Relaxed structures from a DFT study of Si on Ga's site at the Ga core of the 90° Shockley partial in GaAs (F-43m)

They can include metastable forms and reference structures, such as a clean host or a free molecule. Learned potentials proposed many of the starting structures, and made any amorphous part.

The defect in the dipole's cell (As288Ga287Si, charge +1), relaxed in r2SCAN:
576
Lattice="19.6274 -19.6999 0.0151 21.968 19.6999 -0.0305 0 0 16.0337" pbc="T T T"
As 20.424 -16.823 0.01
Ga 22.708 -15.986 0.021
As 15.677 -13.529 0.011
As 22.619 -13.534 0.008
Ga 17.997 -12.706 0.013
As 10.98 -10.25 0.023
As 17.968 -10.247 0.008
Ga 20.288 -9.431 0.007
As 20.325 -6.974 0.006
As 27.202 -6.994 -0.002
Ga 22.643 -6.154 0.002
Ga 29.505 -6.204 0.018
Ga 8.592 -6.115 0.016
As 8.501 -3.65 0.016
As 22.765 -3.694 0
As 29.562 -3.746 0.011
Ga 3.81 -2.864 0.018
Ga 18.194 -2.867 -0.001
As 18.532 -0.423 -0.002
Ga 1.11 0.42 0.014
As 35.442 2.828 0.004
As 7.627 2.888 0.003
As 21.142 2.871 -0.005
Ga 23.472 3.708 -0.007
Ga 37.753 3.714 -0.011
Ga 16.642 3.75 -0.003
As 30.6 6.107 0.031
As 16.709 6.184 0.004
As 23.582 6.163 -0.003
Ga 19.004 6.991 -0.004
Ga 25.911 6.977 0.001
Ga 32.937 6.96 0
As 12.134 9.408 -0.015
As 19.023 9.437 0.001
As 25.947 9.439 -0.002
Ga 14.43 10.203 0.025
Ga 21.32 10.265 -0.007
Ga 28.272 10.261 0.01
As 21.281 12.721 -0.011
As 28.246 12.728 -0.004
Ga 16.687 13.462 -0.01
Ga 23.584 13.545 -0.012
As 23.474 16.001 -0.023
Ga 18.848 16.798 -0.02
As 3.464 -0.411 0.068
Ga 7.917 0.421 0.062
Ga 30.584 3.621 0.085
As 14.404 12.641 0.067
Ga 31.872 -3.018 0.215
Ga 13.895 0.613 0.261
As 32.429 -0.627 0.725
Ga 11.647 0.615 1.279
As 34.723 -0.617 1.742
As 12.24 -3.564 1.848
Ga 12.178 -6.048 1.941
As 28.79 -0.476 1.948
Ga 24.327 0.426 1.931
As 10.968 2.929 1.891
Ga 8.702 7.012 1.946
As 16.979 -16.815 2.011
Ga 19.281 -15.982 2.018
As 19.168 -13.531 2.013
As 26.044 -13.503 1.992
Ga 14.469 -12.741 2.017
Ga 21.472 -12.71 2.012
As 14.465 -10.259 2.01
As 21.439 -10.257 2.007
As 28.306 -10.259 1.987
Ga 30.616 -9.51 2
Ga 9.814 -9.385 2.029
Ga 16.801 -9.43 2.015
Ga 23.742 -9.437 2.005
As 30.606 -7.083 2.007
As 16.841 -6.962 2.018
As 23.771 -6.985 2.004
As 9.826 -6.89 2.016
Ga 19.179 -6.151 2.012
Ga 26.075 -6.176 2
As 5.022 -3.67 2.029
As 19.307 -3.691 2.016
As 26.167 -3.719 1.997
Ga 35.106 -3.037 2.008
Ga 21.645 -2.859 2.001
Ga 28.47 -2.934 2.012
Ga 14.687 -2.808 1.975
As 21.972 -0.411 1.983
Ga 17.501 0.413 2.029
Ga 39.275 0.433 1.969
As 4.229 2.875 2.003
As 17.715 2.869 2.001
As 24.636 2.873 1.986
Ga 34.152 3.576 2.009
Ga 20.02 3.699 2.001
Ga 27.008 3.671 1.997
Ga 6.479 3.761 1.98
Ga 13.212 3.82 1.967
As 27.087 6.141 2
As 34.099 6.077 1.996
As 13.271 6.237 2
As 20.127 6.154 2.001
Ga 29.434 6.946 2.04
Ga 15.576 6.984 2.009
Ga 22.435 6.987 2.001
As 15.582 9.419 2.024
As 22.471 9.446 2
As 29.461 9.435 2.014
Ga 17.872 10.24 2.007
Ga 24.785 10.271 2.001
As 17.832 12.687 2.006
As 24.759 12.733 1.996
Ga 20.117 13.524 1.996
Ga 27.076 13.568 2.003
As 20.006 15.978 1.983
Ga 22.285 16.818 1.981
As 21.966 19.275 1.981
Ga 32.891 -6.305 2.114
Ga 7.34 -2.795 2.068
As 15.21 -0.399 2.056
Ga 4.642 0.43 2.067
As 31.706 2.773 2.138
As 32.855 -3.874 2.239
As 7.022 -0.34 2.196
Ga 31.033 0.397 2.454
As 11.748 -0.36 3.614
Ga 11.188 -2.748 3.909
As 38.08 -0.428 3.913
Ga 27.644 0.405 3.903
Ga 35.693 0.417 3.878
Ga 9.855 3.802 3.921
As 9.847 6.232 3.939
As 20.434 -16.822 4.02
Ga 22.722 -15.99 4.024
As 15.674 -13.54 4.015
As 22.616 -13.541 4.016
Ga 17.997 -12.715 4.015
Ga 24.905 -12.719 4.011
As 10.979 -10.256 4.027
As 17.971 -10.257 4.013
As 24.866 -10.276 4.009
Ga 27.16 -9.478 3.997
Ga 13.303 -9.384 4.004
Ga 20.29 -9.438 4.012
As 20.328 -6.982 4.01
As 27.159 -7.046 4.004
As 13.323 -6.894 3.981
Ga 29.468 -6.336 4.01
Ga 22.643 -6.158 4.007
Ga 15.681 -6.107 4.019
Ga 8.67 -5.999 4.028
As 29.46 -3.921 4
As 36.238 -3.768 4.031
As 22.762 -3.701 4.002
As 15.778 -3.641 4.027
As 8.697 -3.489 4.034
Ga 3.782 -2.878 4.021
Ga 25.075 -2.877 3.998
Ga 18.162 -2.848 4.016
As 3.445 -0.422 4.021
As 25.346 -0.423 3.973
Ga 1.126 0.424 3.996
Ga 14.048 0.398 4.038
Ga 20.873 0.421 4.021
As 28.147 2.829 4.024
As 14.285 2.869 3.952
As 21.154 2.872 4.001
As 35.414 2.859 3.996
As 7.572 2.995 3.995
Ga 16.581 3.684 3.999
Ga 23.486 3.703 3.995
Ga 37.751 3.702 3.978
As 16.682 6.138 4.01
As 23.595 6.165 4
Ga 32.937 6.949 4.008
Ga 12.138 7.017 4.001
Ga 18.982 6.961 4.005
Ga 25.925 6.988 4.001
As 12.13 9.443 4.008
As 19.011 9.413 4.006
As 25.968 9.459 4.001
Ga 14.44 10.193 4.037
Ga 21.308 10.25 4.005
Ga 28.299 10.301 4.01
As 21.271 12.706 4
As 28.305 12.787 4
Ga 16.689 13.481 4.018
Ga 23.571 13.532 3.997
As 23.454 15.987 3.988
Ga 18.852 16.819 3.98
As 18.523 -0.405 4.072
Ga 30.567 3.613 4.132
As 30.594 6.1 4.073
As 14.423 12.622 4.078
Ga 31.669 -3.045 4.243
Ga 8.064 0.607 4.297
As 31.153 -0.64 4.771
Ga 10.309 0.6 5.314
As 28.85 -0.624 5.762
As 34.776 -0.48 5.925
Ga 39.25 0.422 5.929
As 10.942 2.921 5.899
As 16.956 -16.823 6.017
Ga 19.266 -15.993 6.02
As 19.158 -13.539 6.023
As 26.045 -13.504 6.027
Ga 14.506 -12.698 6.018
Ga 21.465 -12.719 6.02
As 21.43 -10.266 6.019
As 28.309 -10.26 6
As 14.483 -10.231 6.005
Ga 30.611 -9.484 6.028
Ga 9.815 -9.389 6.031
Ga 16.815 -9.421 6.014
Ga 23.734 -9.449 6.014
As 30.604 -7.055 6.037
As 16.854 -6.962 6.008
As 23.757 -6.999 6.015
As 9.826 -6.895 6.03
Ga 26.06 -6.206 6.011
Ga 12.174 -6.05 6.006
Ga 19.188 -6.15 6.012
As 26.127 -3.76 6.01
As 4.999 -3.699 6.016
As 19.317 -3.695 6.007
As 12.229 -3.562 6
Ga 28.426 -3.029 5.985
Ga 21.654 -2.865 6.008
Ga 35.079 -2.945 6.017
Ga 7.303 -2.811 6.018
As 21.985 -0.418 6.018
Ga 24.304 0.438 5.997
As 4.229 2.88 6.015
As 17.695 2.865 6.008
As 24.619 2.883 6.008
Ga 13.234 3.714 5.965
Ga 20.014 3.688 6.003
Ga 26.975 3.699 6.001
Ga 34.232 3.693 6.037
Ga 6.49 3.759 6.017
As 20.123 6.147 6.008
As 13.258 6.162 5.988
As 27.076 6.161 6.013
As 34.152 6.156 6.01
Ga 8.709 7.004 5.958
Ga 15.557 6.959 6.015
Ga 22.434 6.976 6.004
Ga 29.419 6.974 6.049
As 15.575 9.4 6.037
As 22.468 9.435 6.006
As 29.455 9.453 6.023
Ga 17.869 10.22 6.011
Ga 24.783 10.257 6.005
As 17.84 12.666 6.01
As 24.75 12.717 5.999
Ga 20.117 13.529 6.002
Ga 27.065 13.546 5.997
As 20.006 15.988 5.99
Ga 22.288 16.827 5.991
As 21.979 19.287 5.968
Ga 32.899 -6.292 6.091
Ga 14.642 -2.78 6.053
As 6.748 -0.4 6.123
Ga 4.47 0.42 6.058
Ga 17.325 0.421 6.067
As 32.867 -3.858 6.172
As 14.929 -0.331 6.188
As 31.907 2.825 6.151
Ga 32.549 0.443 6.459
As 10.207 -0.391 7.625
Ga 10.822 -2.78 7.911
As 25.506 -0.422 7.938
Ga 27.898 0.418 7.897
Ga 35.927 0.392 7.881
Ga 9.88 3.782 7.915
As 20.424 -16.823 8.028
Ga 22.71 -15.989 8.02
As 15.676 -13.528 8.026
As 22.619 -13.536 8.026
Ga 17.997 -12.705 8.027
Ga 24.906 -12.692 8.023
As 10.98 -10.249 8.037
As 17.968 -10.247 8.024
As 24.881 -10.247 8.021
Ga 13.313 -9.414 8.014
Ga 20.287 -9.431 8.022
Ga 27.182 -9.441 8.004
As 20.325 -6.973 8.022
As 27.202 -6.994 8.016
As 13.355 -6.94 7.988
Ga 22.643 -6.154 8.019
Ga 29.505 -6.204 8.035
Ga 8.594 -6.113 8.038
Ga 15.705 -6.138 8.016
As 36.227 -3.796 8.004
As 15.833 -3.682 8.008
As 22.765 -3.694 8.017
As 29.562 -3.747 8.029
As 8.505 -3.65 8.04
Ga 3.812 -2.864 8.031
Ga 18.193 -2.866 8.016
Ga 25.084 -2.864 8.009
As 18.527 -0.422 8.018
As 38.223 -0.436 7.964
Ga 1.104 0.42 8.043
Ga 20.851 0.422 8.001
As 35.442 2.828 8.02
As 7.637 2.885 7.997
As 21.14 2.871 8.012
As 28.184 2.857 7.982
As 14.362 3 8.002
Ga 23.471 3.708 8.01
Ga 37.752 3.714 8.004
Ga 16.645 3.752 8.014
As 30.6 6.107 8.047
As 9.843 6.21 7.956
As 16.711 6.186 8.02
As 23.581 6.163 8.014
Ga 12.143 6.982 7.988
Ga 19.006 6.991 8.014
Ga 25.911 6.977 8.019
Ga 32.937 6.961 8.016
As 12.134 9.411 8.002
As 19.024 9.438 8.019
As 25.947 9.439 8.015
Ga 14.431 10.204 8.041
Ga 21.321 10.265 8.01
Ga 28.272 10.262 8.028
As 21.282 12.721 8.007
As 28.247 12.729 8.011
Ga 16.688 13.463 8.007
Ga 23.584 13.545 8.005
As 23.475 16.002 7.997
Ga 18.848 16.799 7.996
As 3.456 -0.412 8.102
Ga 7.939 0.419 8.085
Ga 30.584 3.621 8.102
As 14.404 12.643 8.084
Ga 31.872 -3.018 8.232
Ga 13.901 0.618 8.278
As 32.429 -0.627 8.741
Ga 11.653 0.612 9.295
As 34.722 -0.618 9.757
As 12.248 -3.57 9.864
Ga 24.327 0.426 9.948
As 10.977 2.93 9.895
As 16.976 -16.814 10.028
Ga 19.278 -15.979 10.032
As 19.165 -13.529 10.029
As 26.051 -13.528 10.018
Ga 14.469 -12.741 10.032
Ga 21.468 -12.708 10.024
As 14.465 -10.259 10.025
As 21.437 -10.256 10.023
As 28.305 -10.263 10.005
Ga 30.615 -9.514 10.017
Ga 9.817 -9.391 10.046
Ga 16.8 -9.431 10.03
Ga 23.741 -9.436 10.023
As 30.605 -7.086 10.024
As 16.841 -6.963 10.034
As 23.77 -6.984 10.022
As 9.832 -6.898 10.031
Ga 19.179 -6.151 10.028
Ga 26.074 -6.176 10.017
Ga 12.183 -6.054 9.96
As 5.034 -3.653 10.046
As 19.308 -3.691 10.031
As 26.167 -3.72 10.014
Ga 35.104 -3.038 10.024
Ga 21.645 -2.858 10.017
Ga 28.47 -2.934 10.029
Ga 14.692 -2.811 9.993
As 28.79 -0.476 9.965
As 21.972 -0.41 10
Ga 39.264 0.433 9.987
As 4.22 2.884 10.019
As 17.716 2.868 10.02
As 24.636 2.873 10.003
Ga 34.152 3.576 10.025
Ga 6.48 3.728 9.966
Ga 20.02 3.699 10.02
Ga 27.008 3.671 10.014
Ga 13.22 3.824 9.979
As 27.087 6.141 10.017
As 34.099 6.077 10.011
As 13.271 6.239 10.014
As 20.128 6.154 10.019
Ga 8.703 7.008 9.955
Ga 15.577 6.985 10.025
Ga 22.436 6.989 10.019
As 15.581 9.419 10.041
As 22.474 9.448 10.017
As 29.462 9.433 10.031
Ga 17.871 10.24 10.024
Ga 24.789 10.275 10.017
As 17.831 12.687 10.023
As 24.765 12.74 10.012
Ga 20.116 13.523 10.013
Ga 27.085 13.576 10.018
As 20.003 15.977 10.001
Ga 22.282 16.817 9.997
As 21.95 19.273 10
Ga 32.89 -6.306 10.131
Ga 7.367 -2.807 10.107
As 15.2 -0.4 10.082
Ga 4.619 0.447 10.101
Ga 17.495 0.412 10.052
Ga 29.435 6.945 10.058
As 31.706 2.773 10.154
As 32.853 -3.875 10.256
As 7.046 -0.318 10.27
Ga 31.033 0.397 10.47
As 11.724 -0.362 11.629
Ga 11.207 -2.759 11.926
As 38.071 -0.43 11.931
Ga 27.645 0.405 11.919
Ga 35.687 0.416 11.896
Ga 9.882 3.792 11.923
As 20.43 -16.818 12.035
Ga 22.713 -15.976 12.039
As 15.673 -13.54 12.032
As 22.61 -13.533 12.032
Ga 17.995 -12.714 12.032
Ga 24.904 -12.724 12.025
As 10.981 -10.26 12.044
As 17.97 -10.257 12.03
As 24.866 -10.28 12.025
Ga 27.16 -9.48 12.013
Ga 13.305 -9.388 12.022
Ga 20.288 -9.438 12.028
As 20.328 -6.982 12.026
As 27.158 -7.048 12.021
As 13.327 -6.899 11.999
Ga 29.467 -6.337 12.027
Ga 22.642 -6.155 12.023
Ga 15.684 -6.11 12.036
Ga 8.677 -6.024 12.046
As 29.46 -3.922 12.017
As 36.235 -3.771 12.048
As 22.762 -3.7 12.019
As 15.782 -3.644 12.044
Ga 3.782 -2.878 12.037
Ga 25.075 -2.877 12.014
Ga 18.165 -2.849 12.033
As 3.422 -0.424 12.035
As 25.347 -0.423 11.989
Ga 1.105 0.428 12.01
Ga 20.874 0.421 12.038
As 28.148 2.829 12.041
As 14.284 2.87 11.967
As 21.155 2.872 12.019
As 35.412 2.859 12.013
As 7.579 2.963 12.029
Ga 16.584 3.684 12.017
Ga 23.487 3.704 12.012
Ga 37.749 3.702 11.995
As 16.681 6.137 12.027
As 9.836 6.221 11.954
As 23.596 6.166 12.017
Ga 32.939 6.946 12.025
Ga 12.134 7.006 12.017
Ga 18.982 6.961 12.022
Ga 25.925 6.989 12.018
As 12.125 9.433 12.025
As 19.011 9.413 12.023
As 25.969 9.46 12.017
Ga 21.309 10.251 12.021
Ga 28.3 10.3 12.027
As 21.272 12.707 12.017
As 28.306 12.787 12.017
Ga 16.686 13.478 12.035
Ga 23.573 13.533 12.013
As 23.455 15.988 12.004
Ga 18.848 16.818 11.997
As 8.722 -3.51 12.052
As 18.524 -0.407 12.091
Ga 14.035 0.403 12.063
Ga 30.568 3.612 12.149
As 30.595 6.099 12.09
Ga 14.436 10.188 12.053
As 14.42 12.617 12.095
Ga 31.668 -3.046 12.26
Si 8.014 0.637 12.309
As 31.153 -0.641 12.788
Ga 10.305 0.599 13.331
As 28.85 -0.624 13.778
As 34.775 -0.481 13.944
Ga 39.242 0.422 13.946
As 10.923 2.918 13.918
As 16.954 -16.823 14.033
Ga 19.263 -15.991 14.039
As 19.155 -13.537 14.04
As 26.047 -13.515 14.036
Ga 14.506 -12.699 14.036
Ga 21.461 -12.717 14.04
As 21.429 -10.264 14.036
As 28.308 -10.264 14.016
As 14.484 -10.232 14.023
Ga 30.61 -9.488 14.045
Ga 9.817 -9.397 14.049
Ga 16.816 -9.422 14.032
Ga 23.732 -9.446 14.027
As 16.856 -6.963 14.026
As 23.756 -6.997 14.029
As 9.831 -6.904 14.05
Ga 19.189 -6.151 14.03
Ga 26.06 -6.206 14.027
Ga 12.179 -6.057 14.023
As 26.127 -3.759 14.027
As 5.008 -3.682 14.032
As 19.319 -3.697 14.025
As 12.236 -3.567 14.019
Ga 28.426 -3.029 14.002
Ga 21.655 -2.865 14.025
Ga 35.077 -2.945 14.034
Ga 7.327 -2.822 14.01
As 21.988 -0.418 14.033
Ga 24.306 0.438 14.013
As 4.215 2.894 14.031
As 17.696 2.865 14.027
As 24.62 2.883 14.024
Ga 13.234 3.701 13.983
Ga 20.015 3.688 14.02
Ga 26.975 3.699 14.018
As 20.124 6.148 14.025
As 13.25 6.151 14.007
As 27.076 6.161 14.03
As 34.152 6.155 14.029
Ga 8.709 6.999 13.98
Ga 15.552 6.952 14.032
Ga 22.436 6.978 14.021
As 22.471 9.438 14.023
As 29.456 9.451 14.039
Ga 17.867 10.217 14.027
Ga 24.787 10.262 14.021
As 17.838 12.664 14.026
As 24.756 12.725 14.016
Ga 20.115 13.527 14.018
Ga 27.073 13.554 14.016
As 20.004 15.986 14.005
Ga 22.285 16.826 14.006
As 21.969 19.286 13.983
As 30.603 -7.058 14.054
Ga 32.898 -6.294 14.108
Ga 14.649 -2.782 14.071
As 6.76 -0.362 14.061
Ga 4.446 0.443 14.051
Ga 17.326 0.421 14.084
Ga 6.481 3.748 14.071
Ga 34.232 3.692 14.055
Ga 29.419 6.973 14.066
As 15.571 9.394 14.054
As 32.866 -3.86 14.189
As 14.928 -0.332 14.205
As 31.906 2.824 14.169
Ga 32.548 0.442 14.477
As 10.182 -0.394 15.629
Ga 10.818 -2.787 15.921
Ga 27.899 0.418 15.914
Ga 35.927 0.392 15.899
Ga 9.87 3.78 15.948
Ga 24.904 -12.686 16.034
As 24.88 -10.243 16.031
Ga 13.314 -9.415 16.032
Ga 27.182 -9.441 16.021
As 13.356 -6.941 16.007
Ga 15.706 -6.139 16.033
As 36.227 -3.796 16.021
As 15.834 -3.683 16.027
Ga 25.085 -2.864 16.026
As 25.506 -0.422 15.954
As 38.223 -0.437 15.983
Ga 20.854 0.422 16.016
As 28.184 2.857 15.999
As 14.357 2.996 16.023
As 9.841 6.209 15.978
Ga 12.141 6.979 16.009
